Relaxed structures from a DFT study of an adlayer of atomic H on Al/Rh-terminated RhAl(110)

They can include metastable forms and reference structures, such as a clean host or a free molecule. Learned potentials proposed many of the starting structures, and made any amorphous part.

A slab (Al32H18Rh32), relaxed in rev-vdW-DF2 with the first 32 atoms held:
82
Lattice="10.3569 0 0 -3.4523 9.7646 0 0 0 22.5" pbc="T T F"
Rh 0.863 1.221 6
Al 3.452 1.221 6
Rh 6.042 1.221 6
Al 8.631 1.221 6
Al 0 3.662 6
Rh 2.589 3.662 6
Al 5.178 3.662 6
Rh 7.768 3.662 6
Rh -0.863 6.103 6
Al 1.726 6.103 6
Rh 4.315 6.103 6
Al 6.905 6.103 6
Al -1.726 8.544 6
Rh 0.863 8.544 6
Al 3.452 8.544 6
Rh 6.042 8.544 6
Al 0 0 8.114
Rh 2.589 0 8.114
Al 5.178 0 8.114
Rh 7.768 0 8.114
Rh -0.863 2.441 8.114
Al 1.726 2.441 8.114
Rh 4.315 2.441 8.114
Al 6.905 2.441 8.114
Al -1.726 4.882 8.114
Rh 0.863 4.882 8.114
Al 3.452 4.882 8.114
Rh 6.042 4.882 8.114
Rh -2.589 7.324 8.114
Al 0 7.324 8.114
Rh 2.589 7.324 8.114
Al 5.179 7.324 8.114
Rh 0.863 1.221 10.234
Al 3.451 1.225 10.201
Al 8.632 1.216 10.2
Al -0.003 3.663 10.186
Rh 2.602 3.658 10.249
Al 5.176 3.66 10.225
Rh -0.863 6.103 10.232
Al 1.724 6.109 10.197
Al 6.907 6.097 10.196
Al -1.723 8.543 10.186
Al 3.454 8.546 10.225
Rh 6.028 8.548 10.249
Rh 6.041 1.221 10.267
Rh 7.748 3.664 10.25
Rh 4.316 6.103 10.264
Rh 0.883 8.542 10.25
Al 5.154 0.005 12.315
Al 1.7 2.447 12.349
Al 6.928 2.436 12.314
Rh -0.848 2.457 12.289
Rh 0.839 4.88 12.289
Al 3.41 4.892 12.293
Rh -2.566 7.326 12.288
Al 5.221 7.314 12.293
Rh -0.88 9.75 12.289
Al -3.428 9.76 12.349
Rh 7.814 0.035 12.443
Rh 4.268 2.406 12.444
Al -1.713 4.879 12.352
Rh 6.075 4.914 12.444
Al -0.013 7.327 12.351
Rh 2.557 7.292 12.443
H 4.957 3.815 13.279
H 3.681 8.386 13.279
H 1.663 4.244 13.547
H 6.965 7.961 13.545
H 1.644 0.46 13.556
H 7.092 0.889 13.641
H 4.987 1.549 13.642
H 0.081 1.983 13.556
H 8.687 3.075 13.555
H -0.064 5.375 13.564
H 5.458 5.883 13.625
H 3.17 6.321 13.625
H -1.664 6.832 13.563
H -0.06 9.129 13.556
H 3.182 2.644 13.653
H 7.086 4.516 13.668
H 1.548 7.697 13.667
H 5.449 9.567 13.654

A slab (Al32H18Rh32), relaxed in rev-vdW-DF2 with the first 32 atoms held:
82
Lattice="10.3569 0 0 -3.4523 9.7646 0 0 0 22.5" pbc="T T F"
Rh 0.863 1.221 6
Al 3.452 1.221 6
Rh 6.042 1.221 6
Al 8.631 1.221 6
Al 0 3.662 6
Rh 2.589 3.662 6
Al 5.178 3.662 6
Rh 7.768 3.662 6
Rh -0.863 6.103 6
Al 1.726 6.103 6
Rh 4.315 6.103 6
Al 6.905 6.103 6
Al -1.726 8.544 6
Rh 0.863 8.544 6
Al 3.452 8.544 6
Rh 6.042 8.544 6
Al 0 0 8.114
Rh 2.589 0 8.114
Al 5.178 0 8.114
Rh 7.768 0 8.114
Rh -0.863 2.441 8.114
Al 1.726 2.441 8.114
Rh 4.315 2.441 8.114
Al 6.905 2.441 8.114
Al -1.726 4.882 8.114
Rh 0.863 4.882 8.114
Al 3.452 4.882 8.114
Rh 6.042 4.882 8.114
Rh -2.589 7.324 8.114
Al 0 7.324 8.114
Rh 2.589 7.324 8.114
Al 5.179 7.324 8.114
Rh 0.86 1.219 10.233
Al 3.45 1.219 10.186
Rh 6.038 1.219 10.233
Al 8.629 1.22 10.186
Al 0.008 3.661 10.196
Rh 2.582 3.676 10.247
Al 5.186 3.66 10.196
Rh 7.76 3.676 10.247
Al 1.73 6.103 10.224
Al 6.908 6.103 10.224
Al -1.73 8.543 10.202
Al 3.448 8.543 10.202
Rh -0.859 6.104 10.265
Rh 4.319 6.105 10.265
Rh 0.871 8.529 10.252
Rh 6.05 8.529 10.252
Rh 2.584 0.025 12.291
Rh 7.765 0.027 12.291
Al 1.737 2.421 12.346
Rh 4.308 2.422 12.287
Al 6.915 2.421 12.346
Rh 9.488 2.424 12.287
Al -1.69 4.845 12.295
Al 3.488 4.845 12.294
Al -0.002 7.343 12.314
Al 5.177 7.344 12.315
Al 5.167 0.013 12.354
Al 10.346 0.013 12.354
Rh 0.852 4.831 12.44
Rh 6.029 4.829 12.439
Rh -2.567 7.366 12.443
Rh 2.613 7.369 12.444
H 1.988 5.924 13.273
H 7.172 5.917 13.27
H 3.453 3.018 13.546
H 8.635 3.023 13.546
H 1.808 0.71 13.562
H 6.99 0.718 13.56
H -0.119 1.71 13.559
H 5.057 1.705 13.558
H 4.981 5.249 13.63
H -0.196 5.251 13.631
H -1.45 7.141 13.632
H 3.729 7.144 13.633
H 0.009 9.249 13.554
H 5.19 9.256 13.555
H 1.419 3.878 13.654
H 6.594 3.874 13.652
H 1.877 8.177 13.664
H 7.05 8.168 13.664

A slab (Al32H22Rh32), relaxed in rev-vdW-DF2 with the first 32 atoms held:
86
Lattice="10.3569 0 0 -3.4523 9.7646 0 0 0 22.5" pbc="T T F"
Rh 0.863 1.221 6
Al 3.452 1.221 6
Rh 6.042 1.221 6
Al 8.631 1.221 6
Al 0 3.662 6
Rh 2.589 3.662 6
Al 5.178 3.662 6
Rh 7.768 3.662 6
Rh -0.863 6.103 6
Al 1.726 6.103 6
Rh 4.315 6.103 6
Al 6.905 6.103 6
Al -1.726 8.544 6
Rh 0.863 8.544 6
Al 3.452 8.544 6
Rh 6.042 8.544 6
Al 0 0 8.114
Rh 2.589 0 8.114
Al 5.178 0 8.114
Rh 7.768 0 8.114
Rh -0.863 2.441 8.114
Al 1.726 2.441 8.114
Rh 4.315 2.441 8.114
Al 6.905 2.441 8.114
Al -1.726 4.882 8.114
Rh 0.863 4.882 8.114
Al 3.452 4.882 8.114
Rh 6.042 4.882 8.114
Rh -2.589 7.324 8.114
Al 0 7.324 8.114
Rh 2.589 7.324 8.114
Al 5.179 7.324 8.114
Al 3.451 1.209 10.17
Rh 6.041 1.222 10.23
Al 8.614 1.232 10.213
Al 5.205 3.643 10.175
Al -0.004 3.664 10.165
Rh 2.585 3.658 10.203
Rh 7.766 3.662 10.23
Al 1.727 6.103 10.199
Rh 4.318 6.108 10.203
Al 6.915 6.108 10.17
Al -1.728 8.545 10.229
Al 3.449 8.547 10.165
Rh 0.84 1.199 10.272
Rh -0.833 6.124 10.284
Rh 0.853 8.509 10.284
Rh 6.055 8.573 10.272
Rh 4.312 2.457 12.241
Rh 6.026 4.88 12.241
Al 5.174 0.017 12.32
Rh 2.639 0.074 12.336
Al 1.73 2.431 12.327
Rh -0.863 2.519 12.304
Rh 0.889 4.81 12.331
Al 3.512 4.84 12.254
Al 8.614 4.881 12.32
Rh 2.666 7.323 12.331
Al 5.189 7.324 12.328
Rh 7.715 7.252 12.336
Rh 4.242 9.739 12.304
Al 10.337 0.014 12.713
Al 0.018 7.311 12.709
H 8.549 1.279 13.05
Al 6.81 2.508 12.951
H 1.957 5.94 13.145
H -1.725 8.543 13.085
H 3.559 3.184 13.502
H 5.089 5.347 13.502
H 6.722 0.339 13.566
H 1.992 0.905 13.58
H 5.016 1.829 13.561
H 0.055 2.06 13.556
H 8.826 3.314 13.565
H 1.511 3.982 13.595
H 6.853 4.425 13.561
H -0.051 5.274 13.562
H -1.965 6.434 13.571
H 3.654 7.013 13.595
H 6.715 7.585 13.58
H 1.916 8.055 13.562
H 4.981 9.026 13.557
H 0.183 9.473 13.571
H 10.35 0.005 14.316
H 0.021 7.309 14.314
H 6.927 2.425 14.552

A slab (Al32H22Rh32), relaxed in rev-vdW-DF2 with the first 32 atoms held:
86
Lattice="10.3569 0 0 -3.4523 9.7646 0 0 0 22.5" pbc="T T F"
Rh 0.863 1.221 6
Al 3.452 1.221 6
Rh 6.042 1.221 6
Al 8.631 1.221 6
Al 0 3.662 6
Rh 2.589 3.662 6
Al 5.178 3.662 6
Rh 7.768 3.662 6
Rh -0.863 6.103 6
Al 1.726 6.103 6
Rh 4.315 6.103 6
Al 6.905 6.103 6
Al -1.726 8.544 6
Rh 0.863 8.544 6
Al 3.452 8.544 6
Rh 6.042 8.544 6
Al 0 0 8.114
Rh 2.589 0 8.114
Al 5.178 0 8.114
Rh 7.768 0 8.114
Rh -0.863 2.441 8.114
Al 1.726 2.441 8.114
Rh 4.315 2.441 8.114
Al 6.905 2.441 8.114
Al -1.726 4.882 8.114
Rh 0.863 4.882 8.114
Al 3.452 4.882 8.114
Rh 6.042 4.882 8.114
Rh -2.589 7.324 8.114
Al 0 7.324 8.114
Rh 2.589 7.324 8.114
Al 5.179 7.324 8.114
Al 3.448 1.227 10.173
Rh 6.05 1.23 10.231
Al 8.62 1.228 10.217
Al 0.003 3.651 10.165
Rh 2.582 3.676 10.245
Al 5.177 3.663 10.205
Rh 7.762 3.65 10.231
Rh -0.86 6.099 10.215
Al 1.751 6.085 10.193
Rh 4.3 6.105 10.245
Al 6.897 6.105 10.173
Rh 0.867 8.543 10.215
Al 3.463 8.544 10.165
Al -1.736 8.551 10.204
Rh 0.853 1.189 10.286
Rh 6.068 8.563 10.286
Rh 4.301 2.437 12.246
Rh 6.041 4.898 12.246
Al 0.014 7.313 12.203
Al 5.189 0.027 12.323
Al 1.74 2.444 12.328
Rh -0.84 2.51 12.308
Rh 0.831 4.869 12.33
Al 8.609 4.863 12.323
Al 5.18 7.31 12.328
Rh 2.591 7.358 12.33
Rh 4.258 9.72 12.308
Rh 2.664 0.015 12.356
Rh 7.778 7.248 12.356
Al 0 0 12.709
Al 6.812 2.507 12.921
Al 3.538 4.822 12.92
H 8.596 1.245 13.047
H 1.679 6.136 13.159
H -1.517 8.396 13.182
H 6.756 0.349 13.569
H 1.958 0.827 13.573
H 5.049 1.855 13.565
H 0.116 2.084 13.552
H 3.469 2.926 13.557
H 8.827 3.279 13.569
H 1.523 4.065 13.565
H 6.838 4.386 13.565
H -0.109 5.289 13.589
H 5.302 5.519 13.556
H -1.974 6.399 13.61
H 3.58 6.974 13.565
H 6.778 7.643 13.573
H 1.882 8.104 13.589
H 4.979 8.961 13.552
H 0.213 9.493 13.61
H -3.435 9.752 14.311
H 6.963 2.4 14.521
H 3.386 4.93 14.518

A slab (Al32H22Rh32), relaxed in rev-vdW-DF2 with the first 32 atoms held:
86
Lattice="10.3569 0 0 -3.4523 9.7646 0 0 0 22.5" pbc="T T F"
Rh 0.863 1.221 6
Al 3.452 1.221 6
Rh 6.042 1.221 6
Al 8.631 1.221 6
Al 0 3.662 6
Rh 2.589 3.662 6
Al 5.178 3.662 6
Rh 7.768 3.662 6
Rh -0.863 6.103 6
Al 1.726 6.103 6
Rh 4.315 6.103 6
Al 6.905 6.103 6
Al -1.726 8.544 6
Rh 0.863 8.544 6
Al 3.452 8.544 6
Rh 6.042 8.544 6
Al 0 0 8.114
Rh 2.589 0 8.114
Al 5.178 0 8.114
Rh 7.768 0 8.114
Rh -0.863 2.441 8.114
Al 1.726 2.441 8.114
Rh 4.315 2.441 8.114
Al 6.905 2.441 8.114
Al -1.726 4.882 8.114
Rh 0.863 4.882 8.114
Al 3.452 4.882 8.114
Rh 6.042 4.882 8.114
Rh -2.589 7.324 8.114
Al 0 7.324 8.114
Rh 2.589 7.324 8.114
Al 5.179 7.324 8.114
Al 1.715 6.099 10.149
Rh 0.883 1.203 10.232
Al 3.473 1.219 10.173
Al 8.629 1.238 10.224
Al -0.019 3.65 10.224
Rh 2.579 3.658 10.217
Al 5.199 3.666 10.208
Rh 4.314 6.113 10.2
Al 6.911 6.084 10.202
Al -1.715 8.523 10.178
Rh 6.042 8.549 10.222
Rh 0.858 8.555 10.22
Al 3.452 8.562 10.164
Rh 6.065 1.257 10.31
Rh -0.885 6.064 10.285
Rh 7.785 3.644 10.431
Al 3.426 4.932 12.242
Rh 2.577 7.33 12.221
Al -3.418 9.727 12.242
Al 1.764 2.399 12.283
Rh 4.224 2.425 12.344
Rh 0.934 4.932 12.349
Al 0.052 7.284 12.254
Al 5.156 7.329 12.347
Rh 5.98 4.986 12.364
Rh 7.749 7.349 12.351
Rh -0.787 9.74 12.377
Rh 4.285 9.671 12.359
Al 1.743 9.76 12.351
Rh -0.735 2.348 12.516
Al 6.874 2.462 12.656
Al 8.601 4.889 12.718
H 4.91 3.841 13.14
H 8.651 1.081 13.211
H 0.267 3.603 13.216
H -1.424 8.34 13.193
H 3.397 6.739 13.5
H 1.729 7.891 13.5
H 6.724 0.304 13.577
H 1.894 0.651 13.627
H 5.014 1.754 13.586
H 3.194 2.726 13.592
H 6.848 4.471 13.625
H 1.989 4.66 13.577
H 0.181 5.745 13.557
H 5.41 5.844 13.642
H 6.853 7.919 13.593
H 4.909 8.834 13.617
H 0.242 9.463 13.626
H -2.053 6.575 13.664
H 0.057 1.713 13.782
H 8.819 2.99 13.755
H 6.889 2.452 14.269
H -1.669 4.837 14.353

A slab (Al32H22Rh32), relaxed in rev-vdW-DF2 with the first 32 atoms held:
86
Lattice="10.3569 0 0 -3.4523 9.7646 0 0 0 22.5" pbc="T T F"
Rh 0.863 1.221 6
Al 3.452 1.221 6
Rh 6.042 1.221 6
Al 8.631 1.221 6
Al 0 3.662 6
Rh 2.589 3.662 6
Al 5.178 3.662 6
Rh 7.768 3.662 6
Rh -0.863 6.103 6
Al 1.726 6.103 6
Rh 4.315 6.103 6
Al 6.905 6.103 6
Al -1.726 8.544 6
Rh 0.863 8.544 6
Al 3.452 8.544 6
Rh 6.042 8.544 6
Al 0 0 8.114
Rh 2.589 0 8.114
Al 5.178 0 8.114
Rh 7.768 0 8.114
Rh -0.863 2.441 8.114
Al 1.726 2.441 8.114
Rh 4.315 2.441 8.114
Al 6.905 2.441 8.114
Al -1.726 4.882 8.114
Rh 0.863 4.882 8.114
Al 3.452 4.882 8.114
Rh 6.042 4.882 8.114
Rh -2.589 7.324 8.114
Al 0 7.324 8.114
Rh 2.589 7.324 8.114
Al 5.179 7.324 8.114
Al 3.431 1.224 10.199
Rh 6.049 1.212 10.207
Al 8.642 1.224 10.211
Al -0.015 3.654 10.229
Al 5.173 3.67 10.163
Rh 7.771 3.674 10.228
Rh -0.866 6.09 10.225
Al 1.727 6.087 10.154
Rh 4.325 6.106 10.206
Al 6.925 6.104 10.191
Rh 0.87 8.543 10.2
Al 3.464 8.541 10.162
Al -1.73 8.555 10.209
Rh 2.559 3.641 10.261
Rh 6.059 8.576 10.284
Rh 0.851 1.223 10.38
Rh 4.354 2.472 12.244
Al 6.846 2.491 12.248
Al 0.038 7.296 12.242
Rh 2.596 7.301 12.22
Al 3.461 4.88 12.316
Rh 6.02 4.902 12.26
Rh 0.894 4.953 12.319
Al 5.175 7.309 12.334
Rh 7.767 7.255 12.34
Rh 4.225 9.697 12.339
Al 1.731 9.761 12.327
Rh 9.387 2.474 12.432
Rh -0.754 9.755 12.361
Al -3.431 9.751 12.654
Al 1.804 2.425 12.753
Al 8.539 4.896 13.021
H 0.025 3.721 13.106
H 8.419 1.228 13.179
H -1.492 8.383 13.155
H 5.287 1.979 13.503
H 3.612 3.115 13.538
H 5.184 5.527 13.524
H 3.416 6.729 13.511
H 6.752 7.648 13.548
H 1.707 7.831 13.481
H 6.661 0.222 13.592
H 1.976 0.643 13.639
H 6.718 4.242 13.576
H 1.879 4.579 13.564
H 0.196 5.773 13.556
H 4.952 8.912 13.562
H 0.292 9.57 13.619
H -0.117 1.869 13.661
H -2.027 6.654 13.726
H 8.647 2.995 13.775
H 6.91 9.725 14.266
H 1.716 2.492 14.372
H -1.697 4.899 14.638

A slab (Al32H24Rh32), relaxed in rev-vdW-DF2 with the first 32 atoms held:
88
Lattice="10.3569 0 0 -3.4523 9.7646 0 0 0 22.5" pbc="T T F"
Rh 0.863 1.221 6
Al 3.452 1.221 6
Rh 6.042 1.221 6
Al 8.631 1.221 6
Al 0 3.662 6
Rh 2.589 3.662 6
Al 5.178 3.662 6
Rh 7.768 3.662 6
Rh -0.863 6.103 6
Al 1.726 6.103 6
Rh 4.315 6.103 6
Al 6.905 6.103 6
Al -1.726 8.544 6
Rh 0.863 8.544 6
Al 3.452 8.544 6
Rh 6.042 8.544 6
Al 0 0 8.114
Rh 2.589 0 8.114
Al 5.178 0 8.114
Rh 7.768 0 8.114
Rh -0.863 2.441 8.114
Al 1.726 2.441 8.114
Rh 4.315 2.441 8.114
Al 6.905 2.441 8.114
Al -1.726 4.882 8.114
Rh 0.863 4.882 8.114
Al 3.452 4.882 8.114
Rh 6.042 4.882 8.114
Rh -2.589 7.324 8.114
Al 0 7.324 8.114
Rh 2.589 7.324 8.114
Al 5.179 7.324 8.114
Al 3.453 1.22 10.149
Al 0.001 3.662 10.149
Al 6.905 6.103 10.149
Al 3.453 8.544 10.149
Al 8.631 1.221 10.2
Al 5.179 3.662 10.2
Al 1.727 6.103 10.2
Al -1.726 8.544 10.2
Rh 0.85 1.202 10.253
Rh 6.055 1.239 10.253
Rh 7.755 3.643 10.253
Rh 2.603 3.68 10.253
Rh -0.849 6.122 10.253
Rh 4.303 6.084 10.253
Rh 0.85 8.525 10.253
Rh 6.055 8.563 10.253
Al 5.179 0 12.321
Rh 2.626 0.051 12.287
Al 1.727 2.442 12.321
Rh 4.28 2.39 12.287
Rh -0.826 2.492 12.287
Rh 0.828 4.832 12.287
Al -1.725 4.883 12.321
Rh 6.079 4.933 12.287
Al 5.179 7.324 12.321
Rh 7.732 7.273 12.287
Rh 2.626 7.375 12.287
Rh 4.28 9.714 12.287
Al 0.001 0 12.728
Al 6.905 2.441 12.728
Al 3.453 4.883 12.728
Al 0.001 7.324 12.728
H 8.631 1.221 13.045
H 5.179 3.662 13.046
H 1.727 6.104 13.047
H -1.726 8.545 13.046
H 6.788 0.347 13.546
H 1.936 0.808 13.547
H 4.97 1.633 13.547
H 0.118 2.094 13.546
H 3.336 2.789 13.546
H 8.841 3.249 13.546
H 1.518 4.074 13.547
H 7.023 4.535 13.546
H -0.117 5.23 13.547
H 5.389 5.691 13.547
H -1.934 6.516 13.547
H 3.57 6.976 13.547
H 6.788 7.671 13.547
H 1.936 8.132 13.547
H 4.97 8.957 13.547
H 0.118 9.417 13.546
H 0 0.001 14.33
H 6.906 2.441 14.331
H 3.454 4.882 14.331
H 0.001 7.324 14.331

A slab (Al32H24Rh32), relaxed in rev-vdW-DF2 with the first 32 atoms held:
88
Lattice="10.3569 0 0 -3.4523 9.7646 0 0 0 22.5" pbc="T T F"
Rh 0.863 1.221 6
Al 3.452 1.221 6
Rh 6.042 1.221 6
Al 8.631 1.221 6
Al 0 3.662 6
Rh 2.589 3.662 6
Al 5.178 3.662 6
Rh 7.768 3.662 6
Rh -0.863 6.103 6
Al 1.726 6.103 6
Rh 4.315 6.103 6
Al 6.905 6.103 6
Al -1.726 8.544 6
Rh 0.863 8.544 6
Al 3.452 8.544 6
Rh 6.042 8.544 6
Al 0 0 8.114
Rh 2.589 0 8.114
Al 5.178 0 8.114
Rh 7.768 0 8.114
Rh -0.863 2.441 8.114
Al 1.726 2.441 8.114
Rh 4.315 2.441 8.114
Al 6.905 2.441 8.114
Al -1.726 4.882 8.114
Rh 0.863 4.882 8.114
Al 3.452 4.882 8.114
Rh 6.042 4.882 8.114
Rh -2.589 7.324 8.114
Al 0 7.324 8.114
Rh 2.589 7.324 8.114
Al 5.179 7.324 8.114
Al 3.448 1.229 10.157
Rh 6.045 1.246 10.24
Al 8.631 1.215 10.203
Rh 7.765 3.636 10.24
Al 0.005 3.653 10.157
Al 5.179 3.667 10.203
Rh -0.861 6.089 10.19
Al 1.747 6.098 10.183
Al 6.889 6.111 10.172
Al -1.746 8.548 10.183
Al 3.469 8.536 10.172
Rh 0.861 8.557 10.19
Rh 0.859 1.194 10.276
Rh 2.593 3.687 10.276
Rh 4.299 6.103 10.312
Rh 6.058 8.543 10.312
Al 0.001 7.323 12.162
Rh 2.655 0.004 12.317
Al 5.191 0.012 12.336
Al 1.727 2.44 12.345
Rh 4.266 2.377 12.296
Rh -0.812 2.504 12.296
Rh 0.799 4.877 12.317
Rh 6.09 4.915 12.28
Al 8.619 4.869 12.336
Rh -2.546 7.256 12.316
Rh 2.547 7.391 12.315
Rh 4.268 9.731 12.28
Al 6.905 2.441 12.747
Al 3.449 4.906 12.667
Al 5.178 7.322 12.737
Al 6.908 9.739 12.665
H 8.637 1.226 13.031
H 5.173 3.657 13.029
H 1.534 6.239 13.142
H -1.526 8.402 13.144
H 0.144 2.091 13.548
H 3.311 2.791 13.55
H 6.782 0.332 13.557
H 1.908 0.741 13.552
H 4.968 1.645 13.562
H 8.844 3.239 13.562
H 1.541 4.138 13.554
H 7.028 4.546 13.557
H -0.148 5.225 13.591
H 5.417 5.585 13.592
H -1.95 6.447 13.601
H 3.437 6.952 13.596
H 6.92 7.693 13.597
H 1.947 8.197 13.599
H 4.942 9.06 13.592
H 0.149 9.426 13.593
H 3.444 4.896 14.273
H -3.44 9.745 14.271
H 6.906 2.44 14.351
H 5.177 7.325 14.393

A slab (Al32H24Rh32), relaxed in rev-vdW-DF2 with the first 32 atoms held:
88
Lattice="10.3569 0 0 -3.4523 9.7646 0 0 0 22.5" pbc="T T F"
Rh 0.863 1.221 6
Al 3.452 1.221 6
Rh 6.042 1.221 6
Al 8.631 1.221 6
Al 0 3.662 6
Rh 2.589 3.662 6
Al 5.178 3.662 6
Rh 7.768 3.662 6
Rh -0.863 6.103 6
Al 1.726 6.103 6
Rh 4.315 6.103 6
Al 6.905 6.103 6
Al -1.726 8.544 6
Rh 0.863 8.544 6
Al 3.452 8.544 6
Rh 6.042 8.544 6
Al 0 0 8.114
Rh 2.589 0 8.114
Al 5.178 0 8.114
Rh 7.768 0 8.114
Rh -0.863 2.441 8.114
Al 1.726 2.441 8.114
Rh 4.315 2.441 8.114
Al 6.905 2.441 8.114
Al -1.726 4.882 8.114
Rh 0.863 4.882 8.114
Al 3.452 4.882 8.114
Rh 6.042 4.882 8.114
Rh -2.589 7.324 8.114
Al 0 7.324 8.114
Rh 2.589 7.324 8.114
Al 5.179 7.324 8.114
Al 3.462 1.214 10.149
Rh 0.855 1.192 10.238
Al 8.636 1.226 10.218
Al -0.017 3.662 10.196
Rh 2.591 3.657 10.195
Al 5.194 3.664 10.193
Al 1.699 6.113 10.164
Rh 4.315 6.108 10.182
Al 6.916 6.092 10.174
Al -1.723 8.528 10.199
Rh 0.849 8.539 10.235
Al 3.45 8.557 10.151
Rh 6.045 8.57 10.241
Rh 6.056 1.256 10.281
Rh -0.856 6.085 10.306
Rh 7.769 3.655 10.358
Al 1.753 2.397 12.247
Al 3.429 4.936 12.24
Rh 2.595 7.327 12.2
Rh 2.646 0.034 12.29
Rh 4.24 2.429 12.311
Rh 0.948 4.892 12.317
Rh 5.982 4.961 12.322
Al 5.161 7.333 12.315
Rh 7.731 7.29 12.276
Rh 4.261 9.687 12.312
Al 1.725 9.753 12.324
Rh -0.787 2.414 12.406
Al 6.869 2.467 12.663
Al 8.615 4.899 12.684
Al 0.064 7.293 12.803
Al 6.908 9.71 12.804
H -1.69 8.524 13.038
H 8.553 1.193 13.093
H 4.935 3.821 13.136
H 0.325 3.551 13.172
H 1.928 0.769 13.547
H 3.413 6.723 13.478
H 1.856 7.934 13.513
H 6.719 0.295 13.55
H 4.983 1.711 13.556
H 3.233 2.75 13.559
H 6.868 4.498 13.591
H 2.007 4.693 13.559
H 0.176 5.485 13.61
H 5.394 5.792 13.602
H -1.95 6.619 13.587
H 6.811 7.652 13.559
H 4.934 8.899 13.57
H 0.155 9.411 13.551
H -0.071 1.83 13.73
H 8.797 3.092 13.655
H 6.867 2.457 14.271
H -1.682 4.842 14.327
H -0.027 7.364 14.416
H 6.907 9.677 14.414

A slab (Al32H24Rh32), relaxed in rev-vdW-DF2 with the first 32 atoms held:
88
Lattice="10.3569 0 0 -3.4523 9.7646 0 0 0 22.5" pbc="T T F"
Rh 0.863 1.221 6
Al 3.452 1.221 6
Rh 6.042 1.221 6
Al 8.631 1.221 6
Al 0 3.662 6
Rh 2.589 3.662 6
Al 5.178 3.662 6
Rh 7.768 3.662 6
Rh -0.863 6.103 6
Al 1.726 6.103 6
Rh 4.315 6.103 6
Al 6.905 6.103 6
Al -1.726 8.544 6
Rh 0.863 8.544 6
Al 3.452 8.544 6
Rh 6.042 8.544 6
Al 0 0 8.114
Rh 2.589 0 8.114
Al 5.178 0 8.114
Rh 7.768 0 8.114
Rh -0.863 2.441 8.114
Al 1.726 2.441 8.114
Rh 4.315 2.441 8.114
Al 6.905 2.441 8.114
Al -1.726 4.882 8.114
Rh 0.863 4.882 8.114
Al 3.452 4.882 8.114
Rh 6.042 4.882 8.114
Rh -2.589 7.324 8.114
Al 0 7.324 8.114
Rh 2.589 7.324 8.114
Al 5.179 7.324 8.114
Al 3.452 1.223 10.158
Al 8.633 1.227 10.216
Al -0.009 3.656 10.194
Rh 2.583 3.666 10.226
Al 5.17 3.674 10.208
Rh -0.864 6.076 10.233
Al 1.744 6.086 10.161
Rh 4.309 6.101 10.21
Al 6.91 6.093 10.169
Al -1.728 8.54 10.184
Al 3.463 8.546 10.154
Rh 0.864 8.551 10.199
Rh 6.059 8.57 10.249
Rh 0.861 1.188 10.264
Rh 6.056 1.252 10.275
Rh 7.77 3.648 10.341
Al 0.047 7.295 12.238
Rh 2.582 7.326 12.212
Al 1.746 2.425 12.274
Rh 4.234 2.408 12.298
Rh 0.912 4.932 12.314
Rh 6.012 4.965 12.294
Al 5.167 7.325 12.293
Rh 7.773 7.287 12.287
Rh 4.267 9.68 12.311
Rh -0.787 9.756 12.326
Al 1.739 9.757 12.332
Rh -0.795 2.436 12.4
Al 6.867 2.453 12.651
Al 8.579 4.892 12.761
Al -3.428 9.714 12.771
H 5.077 3.722 13.042
Al 3.423 4.979 12.974
H 8.621 1.149 13.082
H -1.522 8.396 13.13
H 0.048 3.753 13.157
H 3.241 2.774 13.55
H 0.234 5.818 13.518
H 3.405 6.882 13.545
H 6.821 7.675 13.539
H 1.691 7.866 13.474
H 6.738 0.292 13.558
H 1.927 0.724 13.565
H 4.977 1.71 13.556
H 6.845 4.485 13.597
H 5.4 5.789 13.566
H -1.983 6.601 13.627
H 4.94 8.878 13.558
H 0.191 9.426 13.593
H 0.08 1.911 13.661
H 8.739 2.976 13.679
H 1.69 4.502 13.666
H 6.874 2.437 14.261
H -1.669 4.876 14.393
H 6.92 9.676 14.377
H 3.528 4.885 14.579
